Relaxed structures: Sr3Rh4Zn2

Films of Sr3Rh4Zn2 were cut with (001) or (110) faces. Each has the bulk's composition, and bare surfaces. Indices refer to the conventional cell of the ordered crystal (C2/m). The in-plane lattice was held at the bulk's, and all atoms relaxed.

Sr3Rh4Zn2 (C2/m), relaxed in PBEsol (GPAW):
{"group": "C2/m", "cell": {"a": 10.89, "b": 4.321, "c": 8.454, "beta": 100.52}, "sites": [["Rh", "4i", 0.0815, 0, 0.6343], ["Rh", "4i", 0.2476, 0, 0.9217], ["Sr", "2a", 0, 0, 0], ["Sr", "4i", 0.1283, 0.5, 0.3767], ["Zn", "4i", 0.1662, 0.5, 0.774]]}

The (001) surface of Sr3Rh4Zn2 (C2/m), 8.3 Å film, relaxed in r2SCAN (VASP):
9
Lattice="4.3427 0 0 -2.1713 5.4918 0 0 0 19.2483" pbc="T T F"
Sr 2.171 2.5 6.345
Rh 0 0.148 6.759
Zn 0 4.951 7.721
Rh 2.171 4.245 8.985
Sr 0 1.57 9.624
Rh 0 4.386 10.263
Zn 2.171 3.681 11.527
Rh 0 2.993 12.489
Sr 2.171 0.641 12.904

The (001) surface of Sr3Rh4Zn2 (C2/m), 8.3 Å film, relaxed in PBEsol (GPAW):
9
Lattice="4.3207 0 0 -2.1603 5.445 0 0 0 19.2483" pbc="T T F"
Sr 2.16 2.485 6.387
Rh 0 0.177 6.776
Zn 0 4.92 7.745
Rh 2.16 4.202 8.976
Sr 0 1.557 9.624
Rh 0 4.357 10.272
Zn 2.16 3.638 11.503
Rh 0 2.936 12.472
Sr 2.16 0.629 12.861

The (110) surface of Sr3Rh4Zn2 (C2/m), 8.0 Å film, relaxed in r2SCAN (VASP):
18
Lattice="8.5282 0.0053 0 -1.0092 5.8186 0 0 0 19.9804" pbc="T T F"
Sr 3.028 0.492 6.4
Zn 6.569 0.786 6.671
Rh 0.384 1.721 7.156
Rh 2.242 3.395 7.778
Sr 7.517 4.181 7.881
Rh 4.176 5.061 8.134
Rh 7.463 0.899 8.994
Sr 4.578 2.085 9.446
Zn 1.356 1.716 9.491
Sr 1.929 4.66 10.535
Zn 5.15 5.029 10.489
Rh 0.053 0.027 10.986
Rh 2.33 1.684 11.847
Sr 7.518 2.569 12.099
Rh 4.265 3.349 12.203
Rh 6.123 5.024 12.824
Zn 0.947 0.141 13.309
Sr 4.488 0.434 13.58

The (110) surface of Sr3Rh4Zn2 (C2/m), 8.0 Å film, relaxed in PBEsol (GPAW):
18
Lattice="8.4547 0.0069 0 -0.9993 5.772 0 0 0 19.9804" pbc="T T F"
Sr 2.996 0.479 6.446
Zn 6.518 0.78 6.662
Rh 0.382 1.698 7.153
Rh 2.228 3.376 7.789
Sr 7.464 4.147 7.921
Rh 4.158 5.037 8.156
Rh 7.366 0.89 8.997
Sr 4.53 2.079 9.447
Zn 1.341 1.699 9.473
Sr 1.922 4.613 10.534
Zn 5.111 4.994 10.507
Rh 0.085 0.03 10.983
Rh 2.294 1.656 11.825
Sr 7.443 2.553 12.059
Rh 4.224 3.316 12.191
Rh 6.07 4.994 12.827
Zn 0.933 0.141 13.318
Sr 4.455 0.441 13.535
